Relaxed surfaces of NbZr3N2 (Amm2)

Miller indices refer to the conventional cell with roughly a = 3.2 Å, b = 7.5 Å, c = 7.5 Å. A slab's termination, or an adsorbate's site, needn't be the most stable one. Unless it was free, the lattice is the bulk crystal's, which may come from another functional.

A (010) slab (8 N, 4 Nb and 12 Zr atoms), relaxed in PBEsol:
24
Lattice="3.2254 0 0 0 7.3753 0 0 0 29.5359" pbc="T T F"
Zr 1.613 3.543 7.681
Zr 0 6.022 8.828
N 1.613 0.177 8.971
N 0 3.766 9.104
Nb 0 1.561 9.322
Zr 1.613 3.883 10.645
Zr 1.613 7.212 11.298
Zr 0 2.145 12.796
N 1.613 3.672 12.87
N 0 7.279 12.857
Nb 0 5.144 12.965
Zr 1.613 7.319 14.429
Zr 1.613 3.631 15.107
Nb 0 1.456 16.571
N 0 3.591 16.679
Zr 0 5.832 16.74
N 1.613 7.36 16.666
Zr 1.613 3.524 18.238
Zr 1.613 0.195 18.891
Nb 0 5.248 20.214
N 0 0.078 20.432
N 1.613 3.865 20.565
Zr 0 2.334 20.708
Zr 1.613 7.231 21.855

A (001) slab (8 N, 4 Nb and 12 Zr atoms), relaxed in PBEsol with the first 10 atoms held:
24
Lattice="3.2254 0 0 0 7.5999 0 0 0 29.0695" pbc="T T F"
N 1.613 3.8 12.641
N 0 0 12.727
Zr 1.613 1.568 12.703
Zr 1.613 6.032 12.703
Zr 0 3.8 14.194
Nb 0 0 14.875
N 1.613 0 16.328
Zr 1.613 2.232 16.391
N 0 3.8 16.415
Zr 1.613 5.368 16.391
Nb 0 0 7.688
N 0 3.8 8.95
N 1.613 0 8.96
Zr 1.613 2.278 9.002
Zr 1.613 5.322 9.002
Zr 0 0 10.517
Nb 0 3.8 11.189
Zr 0 0 17.864
Nb 0 3.8 18.567
N 1.613 3.8 20.019
N 0 0 20.149
Zr 1.613 1.532 20.062
Zr 1.613 6.068 20.062
Zr 0 3.8 21.448

A (031) slab (10 N, 5 Nb and 15 Zr atoms), relaxed in PBEsol with the first 10 atoms held:
30
Lattice="3.2254 0 0 0 11.6973 0 0 0 26.2816" pbc="T T F"
N 0 9.42 11.594
Nb 0 7.388 12.292
Zr 1.613 1.958 12.499
N 1.613 6.014 12.764
Zr 1.613 9.952 13.069
Zr 0 4.544 13.268
N 0 2.444 13.99
Nb 0 0.413 14.688
Zr 1.613 6.68 14.895
N 1.613 10.736 15.16
Zr 1.613 4.189 7.817
N 1.613 8.584 7.867
Nb 0 9.964 7.928
Zr 1.613 0.919 8.201
Zr 0 6.981 8.261
N 0 4.809 9.117
Nb 0 2.782 10.003
Zr 1.613 8.831 10.169
N 1.613 1.321 10.349
Zr 1.613 5.385 10.592
Zr 0 11.516 10.726
Zr 1.613 2.987 15.47
Zr 0 9.251 15.575
N 0 7.169 16.391
Nb 0 5.083 17.02
Zr 1.613 11.212 17.417
N 1.613 3.788 17.672
Zr 1.613 7.694 17.726
Zr 0 2.311 18.008
N 0 0.324 18.376

A (111) slab (10 N, 5 Nb and 15 Zr atoms), relaxed in PBEsol with the first 10 atoms held:
30
Lattice="5.2951 0 0 0.1588 6.1981 0 0 0 27.6484" pbc="T T F"
Nb 1.514 2.025 11.886
Zr 1.127 5.127 11.883
Zr 3.608 0.182 13.008
Zr 4.171 3.262 13.02
N 2.526 1.973 13.805
N 5.313 5.019 13.838
Zr 0.968 0.608 14.638
Nb 1.514 3.703 14.64
Zr 3.608 1.861 15.763
Zr 4.171 4.941 15.774
Zr 3.711 2.841 7.7
Zr 4.373 5.931 7.728
N 2.663 4.744 8.236
N 0.046 1.575 8.287
Nb 1.623 0.4 9.097
Zr 1.043 3.485 9.078
Zr 4.196 1.518 10.306
Zr 3.733 4.621 10.296
N 2.514 0.282 11.049
N 5.328 3.329 11.08
N 5.144 0.509 16.58
N 2.549 3.669 16.569
Zr 0.922 2.378 17.308
Nb 1.57 5.463 17.335
Zr 4.151 0.368 18.596
Zr 3.497 3.462 18.606
N 5.168 2.296 19.366
N 2.588 5.399 19.351
Nb 1.473 1.064 19.703
Zr 0.926 4.204 19.916

A (120) slab (10 N, 5 Nb and 15 Zr atoms), relaxed in PBEsol with the first 12 atoms held:
30
Lattice="6.2001 0 0 -1.8135 5.9289 0 0 0 26.2803" pbc="T T F"
N 4.298 1.332 11.403
Zr 1.29 3.635 12.418
Nb 2.595 0.784 12.633
Zr 4.383 3.201 12.633
N -0.496 4.986 12.633
Zr 5.703 0.37 12.848
N 2.62 2.573 13.862
Zr -0.388 4.877 14.877
N 5.84 0.299 15.092
Nb 0.917 2.026 15.092
Zr 2.705 4.443 15.092
Zr 4.025 1.611 15.307
Zr 4.502 0.926 7.586
N 2.862 2.41 7.596
Zr 1.409 0.762 7.696
Zr 1.126 3.836 7.953
Nb 4.093 4.044 8.054
N 5.973 0.066 8.953
Zr 2.891 2.3 9.983
Zr -0.207 2.005 10.086
N 1.159 3.751 10.163
Nb 2.5 5.421 10.217
Zr -0.576 5.137 10.392
N 0.899 3.845 16.317
Zr 5.926 0.278 17.395
Nb -0.887 3.334 17.404
N 4.092 1.577 17.648
Zr 2.231 2.744 17.626
Zr 1.003 5.667 17.562
N -0.753 4.956 18.466

A (013) slab (10 N, 5 Nb and 15 Zr atoms), relaxed in PBEsol with the first 10 atoms held:
30
Lattice="3.2254 0 0 0 11.9814 0 0 0 26.0679" pbc="T T F"
N 0 9.703 11.091
Zr 0 5.636 11.317
Zr 1.613 11.203 11.551
N 1.613 1.364 12.178
Zr 1.613 3.468 12.924
Nb 0 9.042 13.135
N 0 4.953 13.43
Zr 0 0.886 13.656
Zr 1.613 6.452 13.89
N 1.613 8.595 14.517
N 1.613 10.965 8.113
Zr 1.613 0.995 8.466
N 0 2.472 8.627
Nb 0 6.706 8.635
Zr 0 9.963 8.839
Zr 1.613 3.975 9.131
N 1.613 6.136 9.82
Nb 0 1.929 10.828
Zr 1.613 8.173 10.765
Zr 1.613 10.693 15.309
Nb 0 4.401 15.549
N 0 0.22 15.737
Zr 0 8.066 15.965
Zr 1.613 1.78 16.152
N 1.613 3.929 16.949
Zr 1.613 6.1 17.74
Nb 0 11.788 17.763
N 0 7.662 18.224
Zr 0 3.326 18.261
Zr 1.613 9.159 18.346

A (102) slab (10 N, 5 Nb and 15 Zr atoms), relaxed in PBEsol with the first 12 atoms held:
30
Lattice="6.2001 0 0 1.5423 6.0052 0 0 0 26.1253" pbc="T T F"
Zr 3.081 2.39 10.894
N 1.318 1.023 11.085
Zr 6.188 2.815 11.126
Zr 4.266 5.293 11.126
Nb 7.358 5.707 11.342
N 4.402 3.414 12.356
Zr 1.403 1.089 13.321
N 7.383 5.726 13.512
Zr 4.51 1.513 13.554
Zr 2.588 3.992 13.554
Nb 5.68 4.405 13.77
N 2.724 2.113 14.783
N 0.056 0.043 7.848
N 3.027 2.348 8.542
Zr 4.756 3.689 8.559
Zr 4.451 0.626 8.746
Zr 1.714 4.156 8.746
Nb 1.332 1.033 8.927
N 6.099 4.731 9.898
Zr 7.458 5.785 15.761
Zr 2.832 0.201 15.983
Zr 0.899 2.693 15.983
N 5.708 4.428 15.96
Nb 4.001 3.103 16.188
N 1.017 0.789 17.176
Zr 5.758 4.466 18.166
Zr 5.425 1.438 18.335
Zr 2.742 4.897 18.335
Nb 2.355 1.827 18.39
N 3.999 3.102 18.514

A (113) slab (12 N, 6 Nb and 18 Zr atoms), relaxed in PBEsol with the first 12 atoms held:
36
Lattice="6.2001 0 0 2.98 7.6994 0 0 0 25.5799" pbc="T T F"
Zr 0.91 0.127 11.287
Nb 6.982 7.502 11.623
N 2.485 6.167 11.795
N 1.046 2.297 11.862
Zr 4.248 4.809 12.045
Zr 7.354 4.479 12.399
Zr 5.432 2.127 13.181
Nb 2.324 1.803 13.516
N 4.027 0.468 13.689
N 5.568 4.298 13.755
Zr 8.77 6.81 13.938
Zr 5.676 6.48 14.293
Zr 7.196 4.028 7.543
N 5.877 2.168 7.924
Nb 4.157 3.319 8.028
N 7.306 5.98 8.195
Zr 1.517 1.036 8.303
Zr 4.649 0.394 8.672
Zr 5.526 5.853 9.362
Nb 2.429 5.476 9.765
N 2.769 0.305 9.925
N 4.156 4.167 9.909
Zr 6 2.851 10.15
Zr 2.882 2.463 10.561
Zr 3.712 4.125 15.02
Nb 6.791 3.779 15.424
N 2.348 2.478 15.615
N 3.83 6.294 15.656
Zr 4.109 1.135 15.84
Zr 1.032 0.772 16.173
Zr 8.2 6.21 16.965
Nb 5.136 5.457 17.068
N 5.519 0.621 17.431
N 6.908 4.447 17.587
Zr 2.472 3.267 17.661
Zr 5.674 2.597 18.041

A (131) slab (12 N, 6 Nb and 18 Zr atoms), relaxed in PBEsol with the first 12 atoms held:
36
Lattice="6.2001 0 0 -2.7087 7.5803 0 0 0 25.7558" pbc="T T F"
Zr 0.237 0.004 11.347
Zr 0.635 7.244 11.691
N 0.152 2.172 11.903
N -1.151 5.896 11.926
Zr 3.235 4.585 12.148
Nb 0.127 4.263 12.486
Zr 1.915 1.976 13.27
Zr 5.021 1.636 13.614
N 3.236 0.288 13.849
N 1.83 4.144 13.826
Zr -1.287 6.557 14.072
Nb 1.804 6.235 14.409
Zr 0.526 3.892 7.5
Zr 3.485 3.074 7.948
N 1.629 1.979 8.028
N 0.34 5.89 8.152
Zr -0.287 0.954 8.388
Nb 2.8 0.27 8.768
Zr 2.088 5.647 9.388
Zr -1.019 5.234 9.775
N 4.615 0.204 9.969
N 3.378 3.92 9.983
Zr 1.486 2.7 10.236
Nb 4.596 2.289 10.63
Zr 3.569 3.961 15.228
Zr 0.47 3.664 15.485
N 4.899 2.287 15.774
N 3.527 6.139 15.771
Zr 3.179 0.88 16.017
Nb 0.024 0.676 16.27
Zr -0.973 5.988 17.187
Zr 2.099 5.592 17.335
N 1.632 0.558 17.551
N 0.36 4.288 17.738
Zr 4.843 2.968 17.828
Nb 1.578 2.502 17.936
